Relaxed structures from a DFT study of these cases:
- (1,3-cyclohexadiene)(p-cymene)ruthenium adsorbed on a full inhibitor layer of acetic acid (bound by AcOH + NH2* → C2H3O2* + NH3; 4.3 per nm²) on amorphous Si3N4 with 4.3 NH2 and 4.3 NH per nm²
- the reaction N-H* + Ru(cymene)(chd) → N-Ru(cymene)(chd·H)* (Ru(cymene)(chd) = (1,3-cyclohexadiene)(p-cymene)ruthenium) at a full inhibitor layer of acetic acid (bound by AcOH + NH2* → C2H3O2* + NH3; 4.3 per nm²) on amorphous Si3N4 with 4.3 NH2 and 4.3 NH per nm²
- the reaction [C2H3O2]* + Ru(cymene)(chd) → [C2H3O2]Ru(cymene)* + chd (Ru(cymene)(chd) = (1,3-cyclohexadiene)(p-cymene)ruthenium) at a full inhibitor layer of acetic acid (bound by AcOH + NH2* → C2H3O2* + NH3; 4.3 per nm²) on amorphous Si3N4 with 4.3 NH2 and 4.3 NH per nm²
- (1,3-cyclohexadiene)(p-cymene)ruthenium adsorbed on a full inhibitor layer of acetic acid (bound by AcOH + NH2* → C2H3O2* + NH3; 4.3 per nm²), less one molecule per cell, on amorphous Si3N4 with 4.3 NH2 and 4.3 NH per nm²
- the reaction N-H* + Ru(cymene)(chd) → N-Ru(cymene)(chd·H)* (Ru(cymene)(chd) = (1,3-cyclohexadiene)(p-cymene)ruthenium) at a full inhibitor layer of acetic acid (bound by AcOH + NH2* → C2H3O2* + NH3; 4.3 per nm²), less one molecule per cell, on amorphous Si3N4 with 4.3 NH2 and 4.3 NH per nm²
- the reaction [C2H3O2]* + Ru(cymene)(chd) → [C2H3O2]Ru(cymene)* + chd (Ru(cymene)(chd) = (1,3-cyclohexadiene)(p-cymene)ruthenium) at a full inhibitor layer of acetic acid (bound by AcOH + NH2* → C2H3O2* + NH3; 4.3 per nm²), less one molecule per cell, on amorphous Si3N4 with 4.3 NH2 and 4.3 NH per nm²

They can include metastable forms and reference structures, such as a clean host or a free molecule. Learned potentials proposed many of the starting structures, and made any amorphous part.

A slab (C26H55N41O10RuSi31), relaxed in r2SCAN+rVV10 with the first 39 atoms held:
164
Lattice="10.7284 0 0 0.5929 10.8538 0 0 0 30" pbc="T T F"
H 2.188 4.547 6
H 5.754 2.33 6.18
H 10.494 4.261 6.169
H 3.997 7.335 6.398
H 6.981 8.052 6.417
H 3.483 2.948 6.589
H 6.258 10.457 6.727
H 5.228 4.859 6.786
Si 1.007 4.577 6.898
H 1.956 8.568 7.009
H 10.335 1.802 7.178
N 3.734 6.919 7.282
Si 5.192 1.868 7.478
N 3.711 2.662 7.536
N 8.811 6.255 7.483
H 2.967 10.382 7.474
N 5.474 0.144 7.553
H 8.732 0.884 7.606
H 11.187 8.916 7.608
N 0.959 6.191 7.706
Si 7.428 7.49 7.714
N 8.138 0.096 7.828
Si 4.791 5.75 7.882
Si 2.231 7.385 7.867
N 10.335 8.554 8.019
N 1.193 3.546 8.275
Si 10.277 6.88 8.401
N 3.258 10.443 8.433
Si 10.619 2.415 8.501
N 6.178 6.616 8.522
Si 6.697 0.455 8.707
N 6.376 2.136 8.839
Si 2.889 3.427 8.774
Si 9.291 9.658 8.783
Si 8.696 4.95 8.914
N 7.897 8.588 8.904
N 9.094 3.269 8.985
N 3.942 4.813 9.137
N 2.371 7.853 9.543
Si 2.252 0.792 9.615
N 0.529 1.143 9.591
Si 3.47 9.263 9.644
Si 7.485 3.04 9.834
N 9.799 5.963 9.792
N 7.272 4.749 9.887
N 3.097 2.248 9.964
N 4.969 8.639 10.017
Si 6.622 8.926 10.019
Si 6.414 6.207 10.215
N 7.113 10.527 10.346
N 9.658 10.486 10.318
Si 3.937 5.09 10.83
N 3.38 10.561 10.819
Si 10.528 0.228 10.927
Si 1.965 7.08 11.107
N 7.022 7.611 11.093
N 2.296 5.342 11.238
N 5.01 6.294 11.241
N 7.764 2.488 11.466
Si 10.035 5.755 11.458
Si 8.439 10.264 11.506
Si 3.676 2.444 11.572
N 4.678 3.781 11.611
Si 4.705 7.951 11.651
N 0.937 9.662 11.694
N 10.513 4.11 11.821
N 0.389 7.041 11.771
N 4.731 1.238 12.144
N 3.031 8.011 12.14
Si 9.419 2.758 12.229
N 10.456 1.356 12.305
Si 1.454 4.239 12.288
Si 4.328 10.705 12.282
N 8.979 8.814 12.391
Si 6.424 1.68 12.485
N 2.2 2.692 12.465
N 8.719 6.006 12.52
Si 7.934 7.483 12.502
Si 10.656 8.524 12.543
H 4.903 4.085 12.558
N 5.176 9.274 12.682
N 7.29 0.267 12.849
Si 2.107 9.329 12.93
Si 1.283 1.425 13.184
H 8.487 5.327 13.235
H 6.014 9.4 13.229
N 2.885 10.853 13.33
H 7.79 0.214 13.73
O 9.015 3.226 13.776
O 6.268 2.597 13.889
O 1.465 4.892 13.863
O 3.691 5.262 13.885
O 6.999 7.63 13.884
N 0.891 8.67 13.998
C 2.625 5.229 14.458
O 6.932 5.553 14.728
C 6.555 6.699 14.748
O 0.882 1.916 14.761
O 5.278 0.886 14.98
C 5.698 2.018 14.983
C 8.915 2.636 14.965
H 9.298 8.231 15
O 8.776 1.446 15.126
H 4.651 7.511 15.145
O 2.965 2.601 15.263
H 7.384 9.77 15.353
C 1.833 2.37 15.606
H 2.334 0.1 15.66
C 5.554 7.253 15.705
H 2.604 9.271 15.7
H 5.672 3.951 15.903
H 9.932 4.207 15.894
C 2.475 5.59 15.894
H 10.59 6.321 15.903
H 8.195 4.36 15.961
H 2.37 6.685 15.981
C 9.012 3.644 16.052
C 9.451 8.145 16.069
Ru 0.927 8.651 16.068
C 5.71 2.902 16.187
H 5.936 8.164 16.164
H 7.769 0.036 16.264
H 1.582 5.155 16.328
H 3.364 5.275 16.437
C 7.751 9.991 16.357
C 2.581 10.237 16.396
H 5.323 6.509 16.462
H 10.713 0.424 16.595
C 10.18 7.042 16.608
H 6.645 2.719 16.722
H 4.88 2.625 16.829
C 8.55 8.868 16.911
C 1.204 10.458 16.917
C 1.405 2.526 17.038
H 9.002 3.165 17.026
H 4.604 9.842 17.03
H 6.896 10.233 16.989
H 0.33 2.524 17.178
H 1.854 3.43 17.44
C 3.61 9.905 17.474
H 1.826 1.691 17.6
H 10.733 4.695 17.613
H 3.664 7.757 17.665
C 9.949 6.612 17.962
C 0.836 9.581 17.981
C 1.685 8.458 18.129
C 8.412 8.482 18.22
C 3.192 8.611 18.16
H 3.631 10.732 18.191
C 10.498 5.297 18.489
H 10.594 9.657 18.453
H 1.905 5.745 18.728
C 9.102 7.364 18.737
H 8.479 4.522 18.818
H 1.297 7.674 18.758
H 7.715 9.015 18.859
H 3.542 8.589 19.201
C 9.454 4.527 19.307
C 1.06 5.384 19.314
H 9.779 3.493 19.453
H 1.314 4.392 19.696
H 8.899 7.062 19.758
H 0.931 6.045 20.175
H 9.329 4.966 20.299

A slab (C26H55N41O10RuSi31), relaxed in r2SCAN+rVV10 with the first 39 atoms held:
164
Lattice="10.7284 0 0 0.5929 10.8538 0 0 0 30" pbc="T T F"
H 2.188 4.547 6
H 5.754 2.33 6.18
H 10.494 4.261 6.169
H 3.997 7.335 6.398
H 6.981 8.052 6.417
H 3.483 2.948 6.589
H 6.258 10.457 6.727
H 5.228 4.859 6.786
Si 1.007 4.577 6.898
H 1.956 8.568 7.009
H 10.335 1.802 7.178
N 3.734 6.919 7.282
Si 5.192 1.868 7.478
N 3.711 2.662 7.536
N 8.811 6.255 7.483
H 2.967 10.382 7.474
N 5.474 0.144 7.553
H 8.732 0.884 7.606
H 11.187 8.916 7.608
N 0.959 6.191 7.706
Si 7.428 7.49 7.714
N 8.138 0.096 7.828
Si 4.791 5.75 7.882
Si 2.231 7.385 7.867
N 10.335 8.554 8.019
N 1.193 3.546 8.275
Si 10.277 6.88 8.401
N 3.258 10.443 8.433
Si 10.619 2.415 8.501
N 6.178 6.616 8.522
Si 6.697 0.455 8.707
N 6.376 2.136 8.839
Si 2.889 3.427 8.774
Si 9.291 9.658 8.783
Si 8.696 4.95 8.914
N 7.897 8.588 8.904
N 9.094 3.269 8.985
N 3.942 4.813 9.137
N 2.371 7.853 9.543
Si 2.252 0.792 9.614
N 0.53 1.143 9.591
Si 3.47 9.264 9.645
Si 7.485 3.04 9.833
N 9.799 5.963 9.792
N 7.272 4.749 9.888
N 3.097 2.249 9.964
N 4.969 8.641 10.016
Si 6.621 8.926 10.018
Si 6.413 6.207 10.214
N 7.113 10.527 10.346
N 9.658 10.487 10.317
Si 3.937 5.09 10.83
N 3.379 10.562 10.819
Si 10.529 0.228 10.926
Si 1.966 7.081 11.108
N 7.019 7.612 11.095
N 2.296 5.343 11.238
N 5.009 6.294 11.24
N 7.763 2.486 11.465
Si 10.036 5.755 11.457
Si 8.439 10.264 11.505
Si 3.676 2.444 11.573
N 4.676 3.783 11.614
Si 4.707 7.951 11.65
N 0.937 9.662 11.693
N 10.513 4.109 11.819
N 0.39 7.041 11.772
N 4.731 1.237 12.143
N 3.032 8.013 12.14
Si 9.418 2.758 12.228
N 10.456 1.356 12.305
Si 1.454 4.238 12.287
Si 4.327 10.705 12.282
N 8.979 8.813 12.39
Si 6.423 1.679 12.485
N 2.2 2.692 12.465
N 8.721 6.007 12.519
Si 7.935 7.483 12.502
Si 10.655 8.524 12.542
H 4.901 4.088 12.561
N 5.177 9.275 12.683
N 7.288 0.265 12.849
Si 2.106 9.33 12.93
Si 1.282 1.426 13.184
H 8.479 5.324 13.227
H 6.025 9.408 13.212
N 2.292 -0.001 13.33
H 7.785 0.207 13.731
O 9.012 3.228 13.773
O 6.267 2.596 13.889
O 1.46 4.893 13.861
O 3.686 5.27 13.898
O 7.003 7.629 13.886
N 0.888 8.674 13.998
C 2.616 5.235 14.463
O 6.921 5.545 14.715
C 6.55 6.694 14.741
O 0.879 1.918 14.76
O 5.264 0.891 14.977
C 5.687 2.021 14.98
C 8.912 2.64 14.963
H 9.29 8.257 15.005
O 8.779 1.45 15.126
H 4.713 7.659 15.153
O 2.958 2.61 15.269
H 7.35 9.771 15.365
C 1.826 2.376 15.608
H 2.345 0.1 15.663
C 5.563 7.254 15.709
H 2.598 9.272 15.705
H 5.615 3.956 15.888
H 9.937 4.198 15.899
H 8.2 4.377 15.945
C 2.451 5.596 15.897
H 10.57 6.337 15.906
C 9.006 3.65 16.048
H 2.353 6.692 15.983
C 9.443 8.17 16.073
Ru 0.92 8.666 16.068
H 7.753 0.052 16.24
C 5.693 2.911 16.18
H 1.55 5.166 16.319
H 6.02 8.072 16.265
H 5.234 6.474 16.387
C 7.735 10.01 16.358
C 2.585 10.24 16.4
H 3.329 5.273 16.453
H 10.725 0.44 16.599
C 10.163 7.06 16.611
H 6.643 2.768 16.699
H 4.884 2.612 16.839
C 8.542 8.895 16.916
C 1.211 10.469 16.921
C 1.389 2.538 17.037
H 8.981 3.175 17.023
H 4.606 9.822 17.03
H 6.891 10.262 17
H 0.314 2.528 17.172
H 1.827 3.449 17.435
C 3.613 9.897 17.476
H 1.813 1.711 17.607
H 10.713 4.715 17.617
H 3.647 7.748 17.662
C 9.934 6.634 17.965
C 0.835 9.595 17.983
C 1.676 8.466 18.132
C 8.408 8.512 18.227
C 3.184 8.605 18.161
H 3.644 10.723 18.193
C 10.476 5.316 18.493
H 10.594 9.676 18.454
H 1.884 5.754 18.744
C 9.095 7.393 18.743
H 8.453 4.546 18.808
H 1.282 7.683 18.759
H 7.713 9.048 18.866
H 3.535 8.578 19.2
C 9.424 4.549 19.304
C 1.033 5.398 19.325
H 9.746 3.515 19.454
H 1.281 4.404 19.709
H 8.895 7.094 19.766
H 0.903 6.06 20.185
H 9.293 4.991 20.294

A slab (C10H33N41O10Si31), relaxed in r2SCAN+rVV10 with the first 39 atoms held:
125
Lattice="10.7284 0 0 0.5929 10.8538 0 0 0 25" pbc="T T F"
H 2.188 4.547 6
H 5.754 2.33 6.18
H 10.494 4.261 6.169
H 3.997 7.335 6.398
H 6.981 8.052 6.418
H 3.483 2.948 6.589
H 6.258 10.457 6.727
H 5.228 4.859 6.786
Si 1.007 4.577 6.898
H 1.956 8.568 7.009
H 10.335 1.802 7.179
N 3.734 6.919 7.282
Si 5.192 1.868 7.478
N 3.711 2.662 7.536
N 8.811 6.255 7.483
H 2.967 10.382 7.474
N 5.474 0.144 7.553
H 8.732 0.884 7.606
H 11.187 8.916 7.608
N 0.959 6.191 7.706
Si 7.428 7.49 7.714
N 8.138 0.096 7.828
Si 4.791 5.75 7.882
Si 2.231 7.385 7.867
N 10.335 8.554 8.019
N 1.193 3.546 8.275
Si 10.277 6.88 8.401
N 3.258 10.443 8.433
Si 10.619 2.415 8.501
N 6.178 6.616 8.522
Si 6.697 0.455 8.707
N 6.376 2.136 8.839
Si 2.889 3.427 8.774
Si 9.291 9.658 8.783
Si 8.696 4.95 8.914
N 7.897 8.588 8.904
N 9.094 3.269 8.985
N 3.942 4.813 9.137
N 2.371 7.853 9.543
Si 2.258 0.793 9.616
N 0.535 1.138 9.568
Si 3.484 9.258 9.635
Si 7.497 3.038 9.828
N 9.797 5.962 9.787
N 7.268 4.742 9.873
N 3.081 2.261 9.991
N 4.978 8.63 10.019
Si 6.635 8.916 10.036
Si 6.42 6.198 10.214
N 9.635 10.504 10.321
N 7.096 10.531 10.35
Si 3.931 5.088 10.829
N 3.414 10.559 10.81
Si 10.51 0.258 10.899
Si 1.967 7.067 11.106
N 7.045 7.587 11.086
N 5.01 6.285 11.234
N 2.299 5.335 11.273
Si 10.032 5.752 11.448
N 7.79 2.496 11.453
Si 8.41 10.302 11.526
Si 3.663 2.454 11.61
N 4.659 3.791 11.626
Si 4.706 7.933 11.639
N 0.96 9.69 11.634
N 11.111 7.053 11.749
N 10.518 4.112 11.817
N 3.036 7.994 12.14
N 4.746 1.266 12.2
N 10.46 1.364 12.269
Si 9.425 2.771 12.259
Si 1.444 4.234 12.333
Si 4.379 10.705 12.252
Si 10.645 8.563 12.445
N 8.968 8.841 12.378
Si 6.451 1.751 12.487
N 2.212 2.692 12.55
N 8.7 5.987 12.496
Si 7.936 7.487 12.512
H 4.912 4.103 12.561
N 5.257 9.279 12.601
N 7.283 0.321 12.883
Si 2.144 9.356 12.854
Si 1.272 1.387 13.19
N 2.941 10.84 13.319
H 8.756 5.464 13.363
H 5.752 9.195 13.476
H 7.851 0.326 13.729
O 6.341 2.837 13.735
O 9.089 3.19 13.835
O 1.344 4.912 13.879
O 6.933 7.514 13.858
N 0.878 8.781 13.887
O 3.564 5.144 14.141
C 2.442 5.247 14.583
H 0.967 8.07 14.599
O 0.744 1.705 14.714
H 4.351 1.363 14.927
C 8.966 2.604 15.042
C 5.933 2.774 15.033
C 7.286 7.063 15.091
H 5.942 0.653 15.235
O 8.574 1.471 15.199
O 8.426 6.778 15.366
C 5.289 1.496 15.468
H 5.464 6.154 15.616
O 6.114 3.728 15.74
C 1.411 1.623 15.899
H 10.304 3.985 15.943
C 2.122 5.732 15.962
H 1.112 6.135 16.028
C 6.105 6.955 15.995
H 5.53 7.883 15.973
C 9.327 3.543 16.143
O 2.278 2.402 16.193
H 8.601 4.359 16.156
H 1.625 10.427 16.195
H 2.865 6.462 16.277
H 5.083 1.538 16.533
H 2.193 4.869 16.629
C 0.891 0.509 16.742
H 10.54 0.623 16.86
H 6.424 6.719 17.005
H 9.313 3.026 17.099
H 1.393 0.481 17.704

A slab (C20H47N41O10RuSi31), relaxed in r2SCAN+rVV10 with the first 39 atoms held:
150
Lattice="10.7284 0 0 0.5929 10.8538 0 0 0 30" pbc="T T F"
H 2.188 4.547 6
H 5.754 2.33 6.18
H 10.494 4.261 6.169
H 3.997 7.335 6.398
H 6.981 8.052 6.417
H 3.483 2.948 6.589
H 6.258 10.457 6.727
H 5.228 4.859 6.786
Si 1.007 4.577 6.898
H 1.956 8.568 7.009
H 10.335 1.802 7.178
N 3.734 6.919 7.282
Si 5.192 1.868 7.478
N 3.711 2.662 7.536
N 8.811 6.255 7.483
H 2.967 10.382 7.474
N 5.474 0.144 7.553
H 8.732 0.884 7.606
H 11.187 8.916 7.608
N 0.959 6.191 7.706
Si 7.428 7.49 7.714
N 8.138 0.096 7.828
Si 4.791 5.75 7.882
Si 2.231 7.385 7.867
N 10.335 8.554 8.019
N 1.193 3.546 8.275
Si 10.277 6.88 8.401
N 3.258 10.443 8.433
Si 10.619 2.415 8.501
N 6.178 6.616 8.522
Si 6.697 0.455 8.707
N 6.376 2.136 8.839
Si 2.889 3.427 8.774
Si 9.291 9.658 8.783
Si 8.696 4.95 8.914
N 7.897 8.588 8.904
N 9.094 3.269 8.985
N 3.942 4.813 9.137
N 2.371 7.853 9.543
Si 2.256 0.794 9.616
N 0.534 1.145 9.581
Si 3.481 9.258 9.635
Si 7.495 3.04 9.83
N 9.799 5.959 9.788
N 7.267 4.743 9.872
N 3.086 2.259 9.986
N 4.976 8.635 10.024
Si 6.634 8.913 10.036
Si 6.417 6.198 10.212
N 7.102 10.527 10.349
N 9.643 10.507 10.321
Si 3.927 5.09 10.829
N 3.407 10.558 10.808
Si 10.515 0.262 10.916
Si 1.961 7.067 11.104
N 7.052 7.581 11.079
N 5.006 6.289 11.23
N 2.29 5.334 11.257
Si 10.028 5.749 11.45
N 7.779 2.511 11.467
Si 8.42 10.288 11.517
Si 3.666 2.454 11.602
N 4.66 3.796 11.635
Si 4.692 7.933 11.64
N 0.955 9.687 11.64
N 10.51 4.106 11.824
N 11.107 7.05 11.751
N 3.026 7.998 12.14
N 4.748 1.256 12.17
Si 4.374 10.701 12.243
N 10.469 1.363 12.303
Si 9.426 2.767 12.272
Si 1.444 4.234 12.326
N 8.965 8.831 12.378
Si 6.452 1.728 12.469
N 2.219 2.698 12.541
N 8.696 5.983 12.499
Si 7.929 7.482 12.511
Si 10.643 8.557 12.452
H 4.884 4.115 12.576
N 5.26 9.276 12.597
N 7.309 0.317 12.864
Si 2.137 9.36 12.864
Si 1.293 1.405 13.224
N 2.944 10.841 13.319
H 8.765 5.463 13.367
H 5.677 9.17 13.509
H 7.869 0.318 13.714
O 6.265 2.715 13.812
O 9.04 3.187 13.838
O 1.335 4.929 13.86
O 6.914 7.497 13.853
N 0.87 8.785 13.892
O 3.539 5.344 14.022
C 2.427 5.396 14.5
H 0.954 8.104 14.632
H 5.929 0.316 14.829
O 0.813 1.78 14.756
H 4.204 0.764 14.899
C 5.54 2.429 14.909
C 8.894 2.615 15.048
C 7.24 7.016 15.076
C 5.208 1.018 15.246
O 8.564 1.465 15.217
O 8.379 6.745 15.377
O 5.23 3.373 15.637
H 5.459 5.99 15.584
C 1.513 1.937 15.912
O 2.61 2.52 15.924
C 2.13 5.926 15.859
H 5.398 7.72 15.896
H 10.128 4.063 15.989
H 1.067 6.096 16.024
H 2.713 6.829 16.042
C 6.044 6.842 15.951
C 9.149 3.602 16.139
H 8.417 4.41 16.073
H 5.159 0.968 16.341
H 2.509 5.158 16.561
H 10.686 0.83 16.862
H 6.356 6.659 16.976
C 0.853 1.39 17.121
H 9.09 3.12 17.111
Ru 3.998 3.099 17.356
H 7.164 1.968 17.637
H 1.57 0.754 17.653
H 0.593 2.197 17.815
H 6.452 10.707 18.051
H 6.44 4.361 18.233
H 8.166 10.573 18.445
C 6.809 1.725 18.648
C 5.528 3.914 18.616
C 6.64 0.212 18.723
H 4.46 5.816 18.671
C 4.391 4.742 18.809
H 1.96 5.899 18.811
C 5.523 2.5 18.858
H 1.021 4.412 18.988
C 3.151 4.134 19.123
C 4.301 1.909 19.239
C 3.128 2.717 19.302
C 1.908 4.945 19.337
H 4.232 0.848 19.445
H 8.835 1.674 19.431
H 2.179 2.244 19.53
C 7.887 2.179 19.639
H 8.056 3.256 19.589
H 6.977 10.749 19.737
H 1.765 5.158 20.401
H 7.591 1.935 20.662

A slab (C24H54N42O8RuSi31), relaxed in r2SCAN+rVV10 with the first 39 atoms held:
160
Lattice="10.7284 0 0 0.5929 10.8538 0 0 0 30" pbc="T T F"
H 2.188 4.547 6
H 5.754 2.33 6.18
H 10.494 4.261 6.169
H 3.997 7.335 6.398
H 6.981 8.052 6.418
H 3.483 2.948 6.589
H 6.258 10.457 6.727
H 5.228 4.859 6.786
Si 1.007 4.577 6.898
H 1.956 8.568 7.009
H 10.335 1.802 7.178
N 3.734 6.919 7.282
Si 5.192 1.868 7.478
N 3.711 2.662 7.536
N 8.811 6.255 7.483
H 2.967 10.382 7.474
N 5.474 0.144 7.553
H 8.732 0.884 7.606
H 11.187 8.916 7.608
N 0.959 6.191 7.706
Si 7.428 7.49 7.714
N 8.138 0.096 7.828
Si 4.791 5.75 7.882
Si 2.231 7.385 7.867
N 10.335 8.554 8.019
N 1.193 3.546 8.275
Si 10.277 6.88 8.401
N 3.258 10.443 8.433
Si 10.619 2.415 8.501
N 6.178 6.616 8.522
Si 6.697 0.455 8.707
N 6.376 2.136 8.839
Si 2.889 3.427 8.774
Si 9.291 9.658 8.783
Si 8.696 4.95 8.914
N 7.897 8.588 8.904
N 9.094 3.269 8.985
N 3.942 4.813 9.137
N 2.371 7.853 9.543
Si 2.258 0.795 9.614
N 0.537 1.141 9.566
Si 3.483 9.26 9.633
Si 7.493 3.032 9.838
N 9.798 5.961 9.785
N 7.272 4.74 9.888
N 3.076 2.266 9.996
N 4.981 8.64 10.025
Si 6.64 8.916 10.038
Si 6.424 6.199 10.215
N 7.107 10.529 10.344
N 9.644 10.519 10.318
Si 3.931 5.094 10.828
N 3.413 10.559 10.805
Si 10.52 0.272 10.904
Si 1.963 7.072 11.104
N 7.047 7.586 11.085
N 5.011 6.291 11.237
N 2.302 5.343 11.278
Si 10.03 5.75 11.449
N 7.758 2.459 11.464
Si 8.428 10.319 11.514
Si 3.662 2.458 11.61
N 4.656 3.8 11.637
Si 4.703 7.942 11.636
N 0.957 9.687 11.617
N 11.105 7.061 11.738
N 10.523 4.104 11.791
N 3.034 7.997 12.143
N 4.743 1.26 12.166
Si 4.373 10.709 12.249
N 10.477 1.368 12.278
Si 9.41 2.786 12.31
Si 1.435 4.233 12.313
Si 10.637 8.569 12.432
N 8.953 8.847 12.378
Si 6.441 1.716 12.487
N 8.722 6.007 12.514
Si 7.934 7.483 12.515
N 2.224 2.706 12.572
H 4.908 4.11 12.572
N 5.27 9.286 12.602
Si 2.138 9.364 12.839
N 7.385 0.37 12.895
Si 1.271 1.392 13.199
H 8.629 5.328 13.271
N 2.935 10.842 13.302
H 5.587 9.163 13.554
H 7.828 10.679 13.733
O 6.238 2.724 13.829
O 1.258 4.949 13.847
N 9.003 3.324 13.875
O 6.949 7.555 13.874
N 0.87 8.798 13.872
O 3.442 5.264 14.204
H 8.293 2.877 14.432
H 9.793 3.574 14.457
C 2.288 5.385 14.57
H 0.951 8.123 14.616
O 0.808 1.789 14.736
C 5.644 2.235 14.947
O 5.38 1.058 15.072
C 6.998 6.886 15.053
H 9.622 10.125 15.245
H 4.911 6.619 15.268
O 7.944 6.226 15.403
H 4.685 4.029 15.506
H 3.106 0.507 15.771
C 5.733 7.076 15.828
C 1.552 1.932 15.871
C 5.371 3.302 15.947
C 1.892 6.029 15.863
H 0.82 6.208 15.917
H 5.517 8.142 15.938
H 9.205 8.531 15.858
H 2.455 6.954 15.997
H 9.492 1.127 16.106
H 6.301 3.828 16.177
C 9.385 9.568 16.152
H 7.329 10.166 16.196
H 2.143 10.683 16.237
C 2.209 0.688 16.369
O 1.611 3.006 16.413
H 2.166 5.348 16.67
C 8.803 1.518 16.843
H 4.947 2.873 16.85
H 5.816 6.612 16.807
H 10.271 9.589 16.796
H 9.831 3.428 16.929
C 8.175 10.12 16.9
C 8.992 2.852 17.304
C 7.794 0.689 17.38
H 2.491 0.816 17.41
H 7.715 8.146 17.647
H 7.802 5.521 18.029
C 7.79 9.165 18.031
C 8.138 3.424 18.281
C 6.957 1.264 18.391
H 6.833 9.418 18.491
C 8.318 4.845 18.717
H 9.373 5.123 18.707
H 1.524 10.216 18.654
H 1.093 1.852 18.817
C 7.102 2.609 18.805
H 8.555 9.184 18.81
H 6.197 0.656 18.865
Ru 9.028 1.528 19.068
C 0.414 1.279 19.446
H 6.447 3.003 19.575
C 1.37 10.674 19.635
H 7.926 5.006 19.722
H 10.659 9.057 19.829
H 2.329 10.586 20.167
C 10.985 9.938 20.39
C 10.516 2.014 20.504
C 9.212 0.011 20.613
H 10.742 3.05 20.733
H 8.892 10.375 20.947
C 9.445 1.322 21.139
H 0.622 9.565 21.357
H 8.816 1.801 21.881

A slab (C24H54N42O8RuSi31), relaxed in r2SCAN+rVV10 with the first 39 atoms held:
160
Lattice="10.7284 0 0 0.5929 10.8538 0 0 0 30" pbc="T T F"
H 2.188 4.547 6
H 5.754 2.33 6.18
H 10.494 4.261 6.169
H 3.997 7.335 6.398
H 6.981 8.052 6.417
H 3.483 2.948 6.589
H 6.258 10.457 6.727
H 5.228 4.859 6.786
Si 1.007 4.577 6.898
H 1.956 8.568 7.009
H 10.335 1.802 7.178
N 3.734 6.919 7.282
Si 5.192 1.868 7.478
N 3.711 2.662 7.536
N 8.811 6.255 7.483
H 2.967 10.382 7.474
N 5.474 0.144 7.553
H 8.732 0.884 7.606
H 11.187 8.916 7.608
N 0.959 6.191 7.706
Si 7.428 7.49 7.714
N 8.138 0.096 7.828
Si 4.791 5.75 7.882
Si 2.231 7.385 7.867
N 10.335 8.554 8.019
N 1.193 3.546 8.275
Si 10.277 6.88 8.401
N 3.258 10.443 8.433
Si 10.619 2.415 8.501
N 6.178 6.616 8.522
Si 6.697 0.455 8.707
N 6.376 2.136 8.839
Si 2.889 3.427 8.774
Si 9.291 9.658 8.783
Si 8.696 4.95 8.914
N 7.897 8.588 8.904
N 9.094 3.269 8.985
N 3.942 4.813 9.137
N 2.371 7.853 9.543
Si 2.257 0.795 9.615
N 0.537 1.147 9.575
Si 3.476 9.263 9.637
Si 7.489 3.032 9.843
N 9.802 5.957 9.785
N 7.275 4.743 9.894
N 3.091 2.257 9.98
N 4.975 8.645 10.025
Si 6.634 8.919 10.032
Si 6.419 6.2 10.212
N 7.11 10.527 10.339
N 9.651 10.519 10.315
Si 3.938 5.088 10.831
N 3.397 10.559 10.814
Si 10.52 0.277 10.917
Si 1.969 7.067 11.102
N 7.041 7.588 11.078
N 5.01 6.293 11.24
N 2.307 5.341 11.271
Si 10.04 5.746 11.449
N 7.746 2.464 11.476
Si 8.434 10.311 11.503
Si 3.675 2.452 11.591
N 4.673 3.792 11.631
Si 4.697 7.946 11.636
N 0.945 9.69 11.641
N 11.111 7.054 11.732
N 10.529 4.106 11.805
N 3.029 7.998 12.145
N 4.739 1.245 12.154
N 10.471 1.375 12.294
Si 9.404 2.791 12.318
Si 1.448 4.231 12.312
Si 4.355 10.706 12.266
Si 10.636 8.553 12.433
N 8.955 8.84 12.37
Si 6.435 1.691 12.491
N 2.229 2.698 12.526
N 8.749 6.03 12.528
Si 7.927 7.487 12.503
H 4.9 4.1 12.576
N 5.258 9.284 12.61
N 7.395 0.353 12.883
Si 2.129 9.357 12.857
Si 1.284 1.416 13.204
H 8.482 5.301 13.184
N 2.914 10.84 13.327
H 5.605 9.184 13.554
H 7.801 10.651 13.706
O 6.184 2.627 13.886
N 8.96 3.27 13.884
O 1.336 4.869 13.884
O 6.999 7.611 13.896
N 0.862 8.758 13.882
O 3.554 5.083 14.149
H 8.023 3.294 14.249
H 9.626 3.765 14.458
C 2.442 5.029 14.634
H 0.956 8.085 14.632
O 0.982 1.972 14.732
O 6.907 5.501 14.681
C 6.564 6.655 14.753
C 5.594 2.009 14.944
O 5.456 0.806 14.988
H 9.148 1.1 15.032
H 10.857 10.597 14.98
H 4.612 7.23 15.255
H 9.842 6.543 15.55
H 9.087 8.923 15.495
C 9.932 0.585 15.594
C 5.591 7.203 15.744
C 0.307 1.552 15.829
H 5.362 3.973 15.786
C 5.136 2.937 16.019
H 5.856 8.215 16.044
H 4.059 2.796 16.138
C 2.155 5.093 16.096
H 1.405 5.856 16.324
H 1.743 4.128 16.412
C 9.368 6.978 16.426
C 8.917 8.332 16.388
H 9.558 0.221 16.546
H 1.398 9.587 16.532
H 7.779 4.155 16.563
H 3.07 5.3 16.644
H 5.526 6.548 16.61
H 7.998 10.841 16.562
H 10.236 4.553 16.741
H 2.843 7.627 16.847
O 0.605 2.018 16.9
H 5.604 2.635 16.958
H 8.617 2.816 17.385
H 6.57 10.249 17.381
C 7.661 10.294 17.439
C 8.341 3.872 17.454
C 8.243 8.914 17.492
C 1.393 9.069 17.487
C 9.598 4.734 17.612
C 9.209 6.194 17.586
C 2.622 8.217 17.74
H 3.494 8.868 17.894
Ru 10.266 8.127 18.126
H 7.328 0.012 18.333
H 7.682 3.995 18.32
H 11.179 10.796 18.537
C 0.801 9.771 18.587
H 2.428 6.256 18.664
C 8.607 6.811 18.724
C 8.112 8.135 18.669
H 10.665 3.284 18.789
C 10.38 4.333 18.859
H 0.552 4.938 18.963
C 2.398 7.311 18.954
H 7.649 8.572 19.547
C 1.052 7.608 19.586
H 8.529 6.257 19.651
H 3.198 7.443 19.696
C 0.623 8.965 19.748
H 9.78 4.463 19.763
H 0.756 6.917 20.373
H 10.829 9.333 20.624
